Relaxed structures from a DFT study of the reaction Ge2H6(g) → GeH3* + GeH3* (dissociative adsorption) at the two atoms of one dimer (bare Si and bare Si) on otherwise H-covered Si(001)-2×1

They can include metastable forms and reference structures, such as a clean host or a free molecule. Learned potentials proposed many of the starting structures, and made any amorphous part.

A slab (Ge2H52Si112), relaxed in r2SCAN+rVV10 with the first 64 atoms held:
166
Lattice="15.3748 0 0 0 15.3748 0 0 0 27.5" pbc="T T F"
H 1.922 0.789 6
H 5.766 0.789 6
H 9.609 0.789 6
H 13.453 0.789 6
H 1.922 3.055 6
H 5.766 3.055 6
H 9.609 3.055 6
H 13.453 3.055 6
H 1.922 4.633 6
H 5.766 4.633 6
H 9.609 4.633 6
H 13.453 4.633 6
H 1.922 6.899 6
H 5.766 6.899 6
H 9.609 6.899 6
H 13.453 6.899 6
H 1.922 8.476 6
H 5.766 8.476 6
H 9.609 8.476 6
H 13.453 8.476 6
H 1.922 10.742 6
H 5.766 10.742 6
H 9.609 10.742 6
H 13.453 10.742 6
H 1.922 12.32 6
H 5.766 12.32 6
H 9.609 12.32 6
H 13.453 12.32 6
H 1.922 14.586 6
H 5.766 14.586 6
H 9.609 14.586 6
H 13.453 14.586 6
Si 1.922 1.922 6.968
Si 5.766 1.922 6.968
Si 9.609 1.922 6.968
Si 13.453 1.922 6.968
Si 1.922 5.766 6.968
Si 5.766 5.766 6.968
Si 9.609 5.766 6.968
Si 13.453 5.766 6.968
Si 1.922 9.609 6.968
Si 5.766 9.609 6.968
Si 9.609 9.609 6.968
Si 13.453 9.609 6.968
Si 1.922 13.453 6.968
Si 5.766 13.453 6.968
Si 9.609 13.453 6.968
Si 13.453 13.453 6.968
Si 0 1.922 8.327
Si 3.844 1.922 8.327
Si 7.687 1.922 8.327
Si 11.531 1.922 8.327
Si 0 5.766 8.327
Si 3.844 5.766 8.327
Si 7.687 5.766 8.327
Si 11.531 5.766 8.327
Si 0 9.609 8.327
Si 3.844 9.609 8.327
Si 7.687 9.609 8.327
Si 11.531 9.609 8.327
Si 0 13.453 8.327
Si 3.844 13.453 8.327
Si 7.687 13.453 8.327
Si 11.531 13.453 8.327
Si 3.879 0 9.685
Si 7.656 0 9.685
Si 11.564 0 9.683
Si 15.342 0.001 9.681
Si 3.876 3.844 9.685
Si 7.653 3.842 9.681
Si 11.568 3.841 9.679
Si 15.339 3.845 9.686
Si 3.877 7.688 9.685
Si 7.66 7.688 9.685
Si 11.568 7.688 9.683
Si 15.341 7.688 9.685
Si 3.875 11.53 9.686
Si 7.65 11.532 9.683
Si 11.56 11.531 9.684
Si 15.336 11.529 9.686
Si 9.611 3.83 10.943
Si 1.922 0.004 10.956
Si 1.921 3.847 10.958
Si 1.923 7.69 10.96
Si 9.615 7.687 10.959
Si 1.919 11.532 10.958
Si 9.602 11.531 10.955
Si 9.61 15.372 10.959
Si 5.769 0 11.13
Si 13.454 0.003 11.12
Si 5.767 3.843 11.126
Si 13.45 3.85 11.131
Si 5.769 7.691 11.125
Si 13.455 7.686 11.128
Si 5.765 11.53 11.13
Si 13.446 11.524 11.131
Si 1.923 1.925 12.274
Si 9.615 1.92 12.272
Si 1.921 5.768 12.276
Si 9.657 5.75 12.253
Si 1.918 9.612 12.278
Si 9.639 9.61 12.278
Si 1.918 13.457 12.27
Si 9.612 13.45 12.273
Si 5.77 1.924 12.532
Si 13.453 1.923 12.522
Si 5.768 5.771 12.524
Si 13.434 5.77 12.537
Si 5.764 9.606 12.537
Si 13.428 9.602 12.535
Si 5.768 13.451 12.534
Si 13.449 13.456 12.517
Si 7.823 5.733 13.727
Si 0.108 1.925 13.765
Si 3.736 1.925 13.769
Si 7.805 1.923 13.77
Si 11.427 1.927 13.766
Si 0.1 5.767 13.761
Si 3.737 5.769 13.772
Si 11.414 5.841 13.8
Si 11.411 9.529 13.806
Si 0.092 9.61 13.758
Si 3.73 9.618 13.781
Si 7.804 9.629 13.775
Si 11.427 13.447 13.763
Si 0.101 13.46 13.758
Si 3.73 13.459 13.764
Si 7.804 13.45 13.772
Si 8.729 7.671 14.695
Si 0.713 0.003 14.984
Si 3.122 0.003 14.986
Si 8.416 0 14.988
Si 10.825 -0.001 14.981
Si 0.714 3.849 14.985
Si 3.123 3.846 14.988
Si 8.446 3.842 14.981
Si 10.853 3.868 14.972
Si 0.696 7.691 14.981
Si 3.1 7.69 14.98
Si 0.693 11.534 14.975
Si 3.097 11.546 14.983
Si 8.454 11.538 14.992
Si 10.86 11.506 14.972
Si 11.027 7.682 15.276
H 5.954 6.346 16.307
H 0.179 0.001 16.378
H 3.657 -0.001 16.381
H 7.882 0 16.383
H 0.183 3.847 16.38
H 3.66 3.849 16.383
H 11.363 3.843 16.376
H 7.889 3.877 16.368
H 8.077 7.631 16.373
H 0.174 7.69 16.379
H 3.608 7.685 16.387
H 0.164 11.538 16.371
H 7.921 11.533 16.387
H 11.37 11.535 16.376
H 3.602 11.571 16.389
H 11.358 15.373 16.376
H 5.563 10.08 16.502
Ge 6.783 7.227 17.231
Ge 5.818 9.347 17.807
H 7.393 6.406 18.361
H 4.517 9.134 18.565
H 6.817 10.109 18.663

A slab (Ge2H52Si112), relaxed in r2SCAN+rVV10 with the first 64 atoms held:
166
Lattice="15.3748 0 0 0 15.3748 0 0 0 27.5" pbc="T T F"
H 1.922 0.789 6
H 5.766 0.789 6
H 9.609 0.789 6
H 13.453 0.789 6
H 1.922 3.055 6
H 5.766 3.055 6
H 9.609 3.055 6
H 13.453 3.055 6
H 1.922 4.633 6
H 5.766 4.633 6
H 9.609 4.633 6
H 13.453 4.633 6
H 1.922 6.899 6
H 5.766 6.899 6
H 9.609 6.899 6
H 13.453 6.899 6
H 1.922 8.476 6
H 5.766 8.476 6
H 9.609 8.476 6
H 13.453 8.476 6
H 1.922 10.742 6
H 5.766 10.742 6
H 9.609 10.742 6
H 13.453 10.742 6
H 1.922 12.32 6
H 5.766 12.32 6
H 9.609 12.32 6
H 13.453 12.32 6
H 1.922 14.586 6
H 5.766 14.586 6
H 9.609 14.586 6
H 13.453 14.586 6
Si 1.922 1.922 6.968
Si 5.766 1.922 6.968
Si 9.609 1.922 6.968
Si 13.453 1.922 6.968
Si 1.922 5.766 6.968
Si 5.766 5.766 6.968
Si 9.609 5.766 6.968
Si 13.453 5.766 6.968
Si 1.922 9.609 6.968
Si 5.766 9.609 6.968
Si 9.609 9.609 6.968
Si 13.453 9.609 6.968
Si 1.922 13.453 6.968
Si 5.766 13.453 6.968
Si 9.609 13.453 6.968
Si 13.453 13.453 6.968
Si 0 1.922 8.327
Si 3.844 1.922 8.327
Si 7.687 1.922 8.327
Si 11.531 1.922 8.327
Si 0 5.766 8.327
Si 3.844 5.766 8.327
Si 7.687 5.766 8.327
Si 11.531 5.766 8.327
Si 0 9.609 8.327
Si 3.844 9.609 8.327
Si 7.687 9.609 8.327
Si 11.531 9.609 8.327
Si 0 13.453 8.327
Si 3.844 13.453 8.327
Si 7.687 13.453 8.327
Si 11.531 13.453 8.327
Si 3.876 0 9.683
Si 7.654 0 9.684
Si 11.562 0 9.685
Si 15.34 0 9.685
Si 3.881 3.845 9.687
Si 7.652 3.843 9.683
Si 11.566 3.842 9.681
Si 15.344 3.844 9.684
Si 3.878 7.687 9.685
Si 7.65 7.688 9.685
Si 11.557 7.687 9.685
Si 15.343 7.687 9.684
Si 3.882 11.53 9.686
Si 7.654 11.532 9.683
Si 11.566 11.533 9.68
Si 15.344 11.531 9.684
Si 9.61 3.837 10.949
Si 1.922 -0.001 10.957
Si 9.607 -0.001 10.96
Si 1.924 3.845 10.959
Si 1.922 7.687 10.959
Si 9.604 7.686 10.961
Si 1.925 11.531 10.957
Si 9.613 11.536 10.95
Si 5.764 0 11.124
Si 13.45 -0.001 11.127
Si 13.453 3.843 11.124
Si 5.77 3.852 11.134
Si 5.763 7.688 11.131
Si 13.449 7.687 11.12
Si 5.77 11.524 11.133
Si 13.453 11.534 11.124
Si 1.923 1.922 12.272
Si 9.603 1.922 12.272
Si 1.923 5.766 12.278
Si 9.57 5.755 12.267
Si 1.927 9.61 12.273
Si 9.572 9.615 12.269
Si 1.922 13.453 12.274
Si 9.605 13.451 12.274
Si 5.767 1.923 12.524
Si 13.451 1.923 12.528
Si 5.786 5.773 12.543
Si 13.455 5.769 12.524
Si 5.785 9.604 12.54
Si 13.456 9.607 12.521
Si 5.766 13.453 12.524
Si 13.449 13.452 12.532
Si 11.411 5.738 13.744
Si 11.415 9.645 13.748
Si 0.109 1.92 13.764
Si 3.737 1.922 13.765
Si 7.793 1.93 13.769
Si 11.416 1.922 13.765
Si 0.107 5.765 13.774
Si 3.742 5.769 13.766
Si 7.807 5.846 13.808
Si 7.805 9.535 13.802
Si 0.111 9.613 13.763
Si 3.742 9.608 13.765
Si 7.792 13.448 13.767
Si 0.108 13.453 13.767
Si 3.735 13.452 13.766
Si 11.415 13.452 13.771
Si 10.51 7.693 14.689
Si 0.719 0 14.986
Si 3.127 0 14.985
Si 8.397 0.001 14.982
Si 10.805 0.001 14.987
Si 0.725 3.838 14.984
Si 3.133 3.846 14.983
Si 10.78 3.836 14.983
Si 8.372 3.871 14.976
Si 0.723 7.693 14.98
Si 3.13 7.689 14.987
Si 0.721 11.532 14.985
Si 3.129 11.529 14.984
Si 8.367 11.507 14.975
Si 10.775 11.537 14.992
Si 8.213 7.696 15.269
H 11.484 7.764 16.202
H 0.183 0.002 16.38
H 3.66 0.001 16.38
H 7.866 0.001 16.379
H 11.341 0.004 16.381
H 0.198 3.825 16.382
H 3.661 3.842 16.38
H 7.866 3.843 16.383
H 11.341 3.846 16.37
H 0.186 7.707 16.375
H 3.653 7.69 16.385
H 0.183 11.527 16.379
H 3.659 11.531 16.38
H 7.855 11.531 16.378
H 11.329 11.512 16.38
H 13.946 5.533 17.313
H 10.156 6.091 17.485
Ge 11.197 7.181 17.673
Ge 13.343 6.381 18.42
H 10.607 8.385 18.393
H 14.248 7.558 18.747
H 13.108 5.535 19.665

A slab (Ge2H52Si112), relaxed in r2SCAN+rVV10 with the first 64 atoms held:
166
Lattice="15.3748 0 0 0 15.3748 0 0 0 27.5" pbc="T T F"
H 1.922 0.789 6
H 5.766 0.789 6
H 9.609 0.789 6
H 13.453 0.789 6
H 1.922 3.055 6
H 5.766 3.055 6
H 9.609 3.055 6
H 13.453 3.055 6
H 1.922 4.633 6
H 5.766 4.633 6
H 9.609 4.633 6
H 13.453 4.633 6
H 1.922 6.899 6
H 5.766 6.899 6
H 9.609 6.899 6
H 13.453 6.899 6
H 1.922 8.476 6
H 5.766 8.476 6
H 9.609 8.476 6
H 13.453 8.476 6
H 1.922 10.742 6
H 5.766 10.742 6
H 9.609 10.742 6
H 13.453 10.742 6
H 1.922 12.32 6
H 5.766 12.32 6
H 9.609 12.32 6
H 13.453 12.32 6
H 1.922 14.586 6
H 5.766 14.586 6
H 9.609 14.586 6
H 13.453 14.586 6
Si 1.922 1.922 6.968
Si 5.766 1.922 6.968
Si 9.609 1.922 6.968
Si 13.453 1.922 6.968
Si 1.922 5.766 6.968
Si 5.766 5.766 6.968
Si 9.609 5.766 6.968
Si 13.453 5.766 6.968
Si 1.922 9.609 6.968
Si 5.766 9.609 6.968
Si 9.609 9.609 6.968
Si 13.453 9.609 6.968
Si 1.922 13.453 6.968
Si 5.766 13.453 6.968
Si 9.609 13.453 6.968
Si 13.453 13.453 6.968
Si 0 1.922 8.327
Si 3.844 1.922 8.327
Si 7.687 1.922 8.327
Si 11.531 1.922 8.327
Si 0 5.766 8.327
Si 3.844 5.766 8.327
Si 7.687 5.766 8.327
Si 11.531 5.766 8.327
Si 0 9.609 8.327
Si 3.844 9.609 8.327
Si 7.687 9.609 8.327
Si 11.531 9.609 8.327
Si 0 13.453 8.327
Si 3.844 13.453 8.327
Si 7.687 13.453 8.327
Si 11.531 13.453 8.327
Si 3.874 0 9.682
Si 7.653 0 9.684
Si 11.563 -0.001 9.684
Si 15.34 0 9.686
Si 3.881 3.845 9.687
Si 7.653 3.844 9.683
Si 11.57 3.841 9.677
Si 15.347 3.843 9.684
Si 3.878 7.687 9.686
Si 7.65 7.687 9.689
Si 11.553 7.687 9.69
Si 15.341 7.687 9.686
Si 3.881 11.53 9.686
Si 7.652 11.532 9.682
Si 11.571 11.534 9.676
Si 15.346 11.532 9.683
Si 9.616 3.833 10.941
Si 9.617 11.544 10.938
Si 1.92 0 10.959
Si 1.925 3.845 10.96
Si 1.922 7.686 10.961
Si 9.6 7.685 10.975
Si 1.925 11.531 10.959
Si 9.608 15.373 10.957
Si 5.761 0 11.122
Si 13.449 0 11.128
Si 13.455 3.838 11.121
Si 5.769 3.851 11.136
Si 5.762 7.686 11.136
Si 13.446 7.686 11.124
Si 5.768 11.526 11.133
Si 13.455 11.538 11.12
Si 1.921 1.922 12.275
Si 9.607 1.921 12.265
Si 9.578 5.745 12.277
Si 1.925 5.765 12.279
Si 1.923 9.609 12.275
Si 9.581 9.63 12.267
Si 1.92 13.453 12.274
Si 9.605 13.451 12.27
Si 5.76 1.921 12.522
Si 13.45 1.922 12.531
Si 13.459 5.76 12.521
Si 5.771 9.605 12.543
Si 13.46 9.614 12.517
Si 5.761 13.454 12.524
Si 13.449 13.452 12.532
Si 5.773 5.77 12.551
Si 0.108 1.922 13.768
Si 3.733 1.923 13.769
Si 7.792 1.921 13.752
Si 11.414 1.921 13.766
Si 11.432 5.706 13.766
Si 0.108 5.761 13.768
Si 3.734 5.768 13.78
Si 7.801 5.802 13.81
Si 0.108 9.613 13.766
Si 3.732 9.607 13.774
Si 7.802 9.577 13.791
Si 11.433 9.668 13.758
Si 0.108 13.453 13.768
Si 3.732 13.453 13.768
Si 7.79 13.453 13.763
Si 11.413 13.454 13.768
Si 10.486 7.69 14.524
Si 0.717 0 14.988
Si 3.125 0 14.987
Si 8.396 0.003 14.978
Si 10.803 0.001 14.985
Si 0.717 3.841 14.991
Si 3.125 3.843 14.994
Si 8.366 3.837 14.99
Si 10.772 3.818 15.009
Si 0.701 7.688 14.983
Si 3.105 7.689 14.992
Si 0.716 11.533 14.989
Si 3.125 11.531 14.99
Si 8.367 11.528 14.989
Si 10.773 11.552 15.004
Si 8.285 7.699 15.154
H 0.18 0 16.381
H 3.659 0 16.381
H 7.858 0.007 16.37
H 11.339 0.003 16.379
H 0.176 3.842 16.382
H 3.655 3.837 16.39
H 7.835 3.772 16.382
H 11.33 3.833 16.393
H 0.161 7.689 16.375
H 3.607 7.697 16.396
H 0.178 11.53 16.381
H 3.657 11.534 16.384
H 7.844 11.542 16.387
H 11.327 11.53 16.389
H 5.914 5.824 16.579
H 5.856 8.064 17.631
H 9.296 5.55 17.699
Ge 6.166 6.592 17.875
Ge 8.421 6.328 18.674
H 5.181 6.065 18.92
H 9.057 7.693 18.906
H 8.407 5.571 20.002

A slab (Ge2H52Si112), relaxed in r2SCAN+rVV10 with the first 64 atoms held:
166
Lattice="15.3748 0 0 0 15.3748 0 0 0 27.5" pbc="T T F"
H 1.922 0.789 6
H 5.766 0.789 6
H 9.609 0.789 6
H 13.453 0.789 6
H 1.922 3.055 6
H 5.766 3.055 6
H 9.609 3.055 6
H 13.453 3.055 6
H 1.922 4.633 6
H 5.766 4.633 6
H 9.609 4.633 6
H 13.453 4.633 6
H 1.922 6.899 6
H 5.766 6.899 6
H 9.609 6.899 6
H 13.453 6.899 6
H 1.922 8.476 6
H 5.766 8.476 6
H 9.609 8.476 6
H 13.453 8.476 6
H 1.922 10.742 6
H 5.766 10.742 6
H 9.609 10.742 6
H 13.453 10.742 6
H 1.922 12.32 6
H 5.766 12.32 6
H 9.609 12.32 6
H 13.453 12.32 6
H 1.922 14.586 6
H 5.766 14.586 6
H 9.609 14.586 6
H 13.453 14.586 6
Si 1.922 1.922 6.968
Si 5.766 1.922 6.968
Si 9.609 1.922 6.968
Si 13.453 1.922 6.968
Si 1.922 5.766 6.968
Si 5.766 5.766 6.968
Si 9.609 5.766 6.968
Si 13.453 5.766 6.968
Si 1.922 9.609 6.968
Si 5.766 9.609 6.968
Si 9.609 9.609 6.968
Si 13.453 9.609 6.968
Si 1.922 13.453 6.968
Si 5.766 13.453 6.968
Si 9.609 13.453 6.968
Si 13.453 13.453 6.968
Si 0 1.922 8.327
Si 3.844 1.922 8.327
Si 7.687 1.922 8.327
Si 11.531 1.922 8.327
Si 0 5.766 8.327
Si 3.844 5.766 8.327
Si 7.687 5.766 8.327
Si 11.531 5.766 8.327
Si 0 9.609 8.327
Si 3.844 9.609 8.327
Si 7.687 9.609 8.327
Si 11.531 9.609 8.327
Si 0 13.453 8.327
Si 3.844 13.453 8.327
Si 7.687 13.453 8.327
Si 11.531 13.453 8.327
Si 3.877 0 9.684
Si 7.655 0 9.684
Si 11.564 0 9.684
Si 15.342 0 9.684
Si 3.876 3.844 9.684
Si 7.653 3.843 9.683
Si 11.564 3.843 9.684
Si 15.342 3.844 9.684
Si 3.876 7.687 9.685
Si 7.655 7.688 9.684
Si 11.564 7.687 9.684
Si 15.342 7.688 9.684
Si 3.877 11.531 9.684
Si 7.655 11.531 9.684
Si 11.566 11.532 9.683
Si 15.343 11.531 9.684
Si 1.922 0 10.959
Si 9.61 0 10.959
Si 1.921 3.844 10.959
Si 9.607 3.841 10.954
Si 1.922 7.687 10.96
Si 9.609 7.687 10.957
Si 1.922 11.531 10.959
Si 9.611 11.534 10.955
Si 5.766 0 11.126
Si 13.453 0 11.126
Si 5.765 3.843 11.126
Si 13.452 3.844 11.126
Si 5.766 7.687 11.126
Si 13.453 7.688 11.126
Si 5.766 11.531 11.126
Si 13.453 11.531 11.126
Si 1.922 1.922 12.275
Si 9.609 1.922 12.274
Si 1.92 5.766 12.276
Si 9.605 5.762 12.268
Si 1.924 9.609 12.276
Si 9.614 9.612 12.269
Si 1.922 13.453 12.275
Si 9.61 13.453 12.274
Si 5.765 1.922 12.528
Si 13.453 1.922 12.528
Si 5.765 5.765 12.528
Si 13.452 5.766 12.527
Si 5.766 9.609 12.527
Si 13.454 9.609 12.528
Si 5.766 13.452 12.528
Si 13.453 13.453 12.528
Si 0.109 1.922 13.768
Si 3.734 1.922 13.768
Si 7.797 1.923 13.767
Si 11.421 1.922 13.768
Si 0.106 5.765 13.771
Si 3.734 5.764 13.768
Si 7.797 5.766 13.766
Si 11.416 5.764 13.757
Si 0.109 9.61 13.768
Si 3.737 9.609 13.771
Si 7.802 9.61 13.758
Si 11.422 9.609 13.766
Si 0.11 13.452 13.768
Si 3.734 13.452 13.768
Si 7.797 13.452 13.768
Si 11.422 13.452 13.767
Si 0.718 0 14.987
Si 3.126 0 14.987
Si 8.405 0 14.987
Si 10.813 0 14.987
Si 0.716 3.844 14.99
Si 3.125 3.844 14.989
Si 8.405 3.844 14.989
Si 10.814 3.846 14.986
Si 0.719 7.688 14.986
Si 3.124 7.686 14.985
Si 8.405 7.691 14.986
Si 10.814 7.683 14.986
Si 0.718 11.531 14.989
Si 3.127 11.531 14.989
Si 8.405 11.529 14.986
Si 10.814 11.53 14.989
H 0.182 -0.001 16.381
H 3.661 0 16.381
H 7.869 0 16.381
H 11.349 0 16.38
H 0.18 3.842 16.384
H 3.661 3.844 16.383
H 7.869 3.838 16.382
H 11.353 3.849 16.379
H 0.199 7.691 16.384
H 3.643 7.684 16.385
H 0.182 11.529 16.382
H 3.662 11.532 16.383
H 7.866 11.526 16.379
H 11.35 11.536 16.382
H 13.153 7.229 17.167
Ge 11.676 7.615 17.197
Ge 7.544 7.746 17.197
H 6.06 8.108 17.166
H 7.697 6.394 17.888
H 11.544 8.968 17.891
H 10.925 6.574 18.025
H 8.277 8.798 18.026

A slab (Ge2H52Si112), relaxed in r2SCAN+rVV10 with the first 64 atoms held:
166
Lattice="15.3748 0 0 0 15.3748 0 0 0 27.5" pbc="T T F"
H 1.922 0.789 6
H 5.766 0.789 6
H 9.609 0.789 6
H 13.453 0.789 6
H 1.922 3.055 6
H 5.766 3.055 6
H 9.609 3.055 6
H 13.453 3.055 6
H 1.922 4.633 6
H 5.766 4.633 6
H 9.609 4.633 6
H 13.453 4.633 6
H 1.922 6.899 6
H 5.766 6.899 6
H 9.609 6.899 6
H 13.453 6.899 6
H 1.922 8.476 6
H 5.766 8.476 6
H 9.609 8.476 6
H 13.453 8.476 6
H 1.922 10.742 6
H 5.766 10.742 6
H 9.609 10.742 6
H 13.453 10.742 6
H 1.922 12.32 6
H 5.766 12.32 6
H 9.609 12.32 6
H 13.453 12.32 6
H 1.922 14.586 6
H 5.766 14.586 6
H 9.609 14.586 6
H 13.453 14.586 6
Si 1.922 1.922 6.968
Si 5.766 1.922 6.968
Si 9.609 1.922 6.968
Si 13.453 1.922 6.968
Si 1.922 5.766 6.968
Si 5.766 5.766 6.968
Si 9.609 5.766 6.968
Si 13.453 5.766 6.968
Si 1.922 9.609 6.968
Si 5.766 9.609 6.968
Si 9.609 9.609 6.968
Si 13.453 9.609 6.968
Si 1.922 13.453 6.968
Si 5.766 13.453 6.968
Si 9.609 13.453 6.968
Si 13.453 13.453 6.968
Si 0 1.922 8.327
Si 3.844 1.922 8.327
Si 7.687 1.922 8.327
Si 11.531 1.922 8.327
Si 0 5.766 8.327
Si 3.844 5.766 8.327
Si 7.687 5.766 8.327
Si 11.531 5.766 8.327
Si 0 9.609 8.327
Si 3.844 9.609 8.327
Si 7.687 9.609 8.327
Si 11.531 9.609 8.327
Si 0 13.453 8.327
Si 3.844 13.453 8.327
Si 7.687 13.453 8.327
Si 11.531 13.453 8.327
Si 3.879 0 9.685
Si 7.656 0 9.685
Si 11.564 0 9.683
Si 15.342 0.001 9.681
Si 3.876 3.844 9.685
Si 7.653 3.842 9.681
Si 11.568 3.841 9.679
Si 15.339 3.845 9.686
Si 3.877 7.688 9.685
Si 7.66 7.688 9.685
Si 11.568 7.688 9.683
Si 15.341 7.688 9.685
Si 3.875 11.53 9.686
Si 7.65 11.532 9.683
Si 11.56 11.531 9.684
Si 15.336 11.529 9.686
Si 9.611 3.83 10.943
Si 1.922 0.004 10.956
Si 1.921 3.847 10.958
Si 1.923 7.69 10.96
Si 9.615 7.687 10.959
Si 1.919 11.532 10.958
Si 9.602 11.531 10.956
Si 9.61 15.372 10.959
Si 5.769 0 11.13
Si 13.454 0.003 11.12
Si 5.766 3.843 11.126
Si 13.45 3.85 11.131
Si 5.769 7.691 11.125
Si 13.455 7.686 11.128
Si 5.765 11.53 11.131
Si 13.445 11.524 11.131
Si 1.923 1.925 12.274
Si 9.615 1.92 12.272
Si 1.921 5.768 12.276
Si 9.657 5.75 12.253
Si 1.918 9.612 12.278
Si 9.639 9.61 12.279
Si 1.918 13.457 12.27
Si 9.612 13.45 12.272
Si 5.77 1.924 12.532
Si 13.453 1.923 12.522
Si 5.768 5.771 12.525
Si 13.434 5.77 12.537
Si 5.764 9.606 12.537
Si 13.427 9.602 12.535
Si 5.768 13.451 12.534
Si 13.449 13.456 12.517
Si 7.823 5.733 13.727
Si 0.108 1.926 13.765
Si 3.736 1.925 13.769
Si 7.805 1.923 13.77
Si 11.427 1.927 13.766
Si 0.1 5.767 13.761
Si 3.737 5.769 13.772
Si 11.414 5.841 13.8
Si 11.412 9.528 13.806
Si 0.092 9.61 13.758
Si 3.73 9.618 13.781
Si 7.804 9.629 13.775
Si 11.427 13.447 13.763
Si 0.101 13.46 13.758
Si 3.73 13.459 13.764
Si 7.804 13.45 13.772
Si 8.729 7.671 14.695
Si 0.713 0.003 14.984
Si 3.122 0.003 14.986
Si 8.416 0 14.988
Si 10.825 -0.001 14.981
Si 0.714 3.849 14.985
Si 3.123 3.846 14.988
Si 8.446 3.842 14.981
Si 10.853 3.868 14.972
Si 0.695 7.691 14.981
Si 3.099 7.69 14.98
Si 0.693 11.534 14.975
Si 3.097 11.546 14.984
Si 8.455 11.538 14.992
Si 10.86 11.506 14.972
Si 11.027 7.682 15.276
H 5.951 6.351 16.299
H 0.179 0.001 16.378
H 3.657 -0.001 16.381
H 7.882 0 16.383
H 0.183 3.847 16.38
H 3.66 3.849 16.383
H 11.363 3.843 16.376
H 7.889 3.877 16.368
H 8.079 7.629 16.374
H 0.173 7.69 16.379
H 3.607 7.685 16.387
H 0.164 11.538 16.371
H 7.922 11.534 16.388
H 11.371 11.535 16.376
H 3.601 11.571 16.389
H 11.358 15.373 16.376
H 5.568 10.085 16.498
Ge 6.78 7.228 17.228
Ge 5.819 9.35 17.803
H 7.383 6.403 18.359
H 4.516 9.139 18.558
H 6.818 10.109 18.662

A slab (Ge2H52Si112), relaxed in r2SCAN+rVV10 with the first 64 atoms held:
166
Lattice="15.3748 0 0 0 15.3748 0 0 0 27.5" pbc="T T F"
H 1.922 0.789 6
H 5.766 0.789 6
H 9.609 0.789 6
H 13.453 0.789 6
H 1.922 3.055 6
H 5.766 3.055 6
H 9.609 3.055 6
H 13.453 3.055 6
H 1.922 4.633 6
H 5.766 4.633 6
H 9.609 4.633 6
H 13.453 4.633 6
H 1.922 6.899 6
H 5.766 6.899 6
H 9.609 6.899 6
H 13.453 6.899 6
H 1.922 8.476 6
H 5.766 8.476 6
H 9.609 8.476 6
H 13.453 8.476 6
H 1.922 10.742 6
H 5.766 10.742 6
H 9.609 10.742 6
H 13.453 10.742 6
H 1.922 12.32 6
H 5.766 12.32 6
H 9.609 12.32 6
H 13.453 12.32 6
H 1.922 14.586 6
H 5.766 14.586 6
H 9.609 14.586 6
H 13.453 14.586 6
Si 1.922 1.922 6.968
Si 5.766 1.922 6.968
Si 9.609 1.922 6.968
Si 13.453 1.922 6.968
Si 1.922 5.766 6.968
Si 5.766 5.766 6.968
Si 9.609 5.766 6.968
Si 13.453 5.766 6.968
Si 1.922 9.609 6.968
Si 5.766 9.609 6.968
Si 9.609 9.609 6.968
Si 13.453 9.609 6.968
Si 1.922 13.453 6.968
Si 5.766 13.453 6.968
Si 9.609 13.453 6.968
Si 13.453 13.453 6.968
Si 0 1.922 8.327
Si 3.844 1.922 8.327
Si 7.687 1.922 8.327
Si 11.531 1.922 8.327
Si 0 5.766 8.327
Si 3.844 5.766 8.327
Si 7.687 5.766 8.327
Si 11.531 5.766 8.327
Si 0 9.609 8.327
Si 3.844 9.609 8.327
Si 7.687 9.609 8.327
Si 11.531 9.609 8.327
Si 0 13.453 8.327
Si 3.844 13.453 8.327
Si 7.687 13.453 8.327
Si 11.531 13.453 8.327
Si 3.878 0 9.685
Si 7.656 0 9.683
Si 11.566 0 9.682
Si 15.343 0 9.682
Si 3.874 3.844 9.684
Si 7.653 3.843 9.681
Si 11.566 3.843 9.684
Si 15.337 3.845 9.687
Si 3.875 7.687 9.684
Si 7.661 7.687 9.685
Si 11.568 7.687 9.686
Si 15.339 7.687 9.685
Si 3.874 11.531 9.684
Si 7.653 11.532 9.681
Si 11.566 11.531 9.683
Si 15.336 11.53 9.687
Si 1.923 0 10.958
Si 9.612 0 10.955
Si 1.919 3.844 10.958
Si 9.607 3.839 10.95
Si 1.921 7.687 10.958
Si 9.614 7.688 10.962
Si 1.919 11.53 10.958
Si 9.607 11.535 10.95
Si 5.768 0.001 11.126
Si 5.765 3.841 11.123
Si 13.449 3.852 11.134
Si 5.77 7.687 11.121
Si 13.455 7.688 11.133
Si 5.765 11.533 11.123
Si 13.448 11.522 11.135
Si 13.456 15.373 11.123
Si 1.922 1.922 12.274
Si 9.613 1.921 12.268
Si 1.919 5.766 12.275
Si 9.65 5.759 12.271
Si 1.918 9.608 12.275
Si 9.644 9.617 12.272
Si 1.922 13.452 12.274
Si 9.617 13.453 12.269
Si 5.768 1.923 12.53
Si 13.456 1.921 12.521
Si 5.762 5.767 12.522
Si 13.434 5.772 12.545
Si 5.761 9.607 12.522
Si 13.431 9.602 12.546
Si 5.767 13.453 12.527
Si 13.453 13.451 12.525
Si 7.805 5.728 13.745
Si 7.801 9.642 13.749
Si 0.109 1.922 13.766
Si 3.735 1.922 13.767
Si 7.804 1.922 13.767
Si 11.427 1.923 13.757
Si 0.104 5.769 13.767
Si 3.734 5.765 13.768
Si 11.414 5.843 13.811
Si 11.409 9.532 13.811
Si 0.103 9.606 13.768
Si 3.733 9.609 13.767
Si 11.426 13.445 13.768
Si 0.109 13.452 13.767
Si 3.736 13.453 13.767
Si 7.803 13.456 13.758
Si 8.687 7.686 14.698
Si 0.718 0 14.985
Si 3.126 0 14.986
Si 8.414 -0.001 14.984
Si 10.822 0 14.98
Si 0.715 3.846 14.985
Si 3.124 3.843 14.986
Si 8.444 3.834 14.989
Si 10.855 3.86 14.968
Si 0.717 7.687 14.99
Si 3.126 7.687 14.986
Si 0.716 11.528 14.985
Si 3.125 11.531 14.986
Si 8.434 11.545 14.982
Si 10.843 11.507 14.978
Si 10.99 7.687 15.273
H 7.782 7.544 16.222
H 0.185 0 16.38
H 3.662 0 16.38
H 11.354 0.005 16.375
H 0.184 3.842 16.381
H 3.66 3.844 16.38
H 11.38 3.812 16.366
H 7.886 3.854 16.376
H 0.187 7.686 16.386
H 3.669 7.688 16.379
H 0.186 11.532 16.381
H 3.662 11.53 16.38
H 7.871 11.548 16.365
H 11.347 11.533 16.385
H 7.876 15.371 16.377
H 8.766 9.44 17.48
H 9.891 5.324 17.656
Ge 8.167 8.062 17.704
H 6.765 8.185 18.307
Ge 9.612 6.405 18.68
H 10.891 7.075 19.141
H 8.867 5.817 19.874
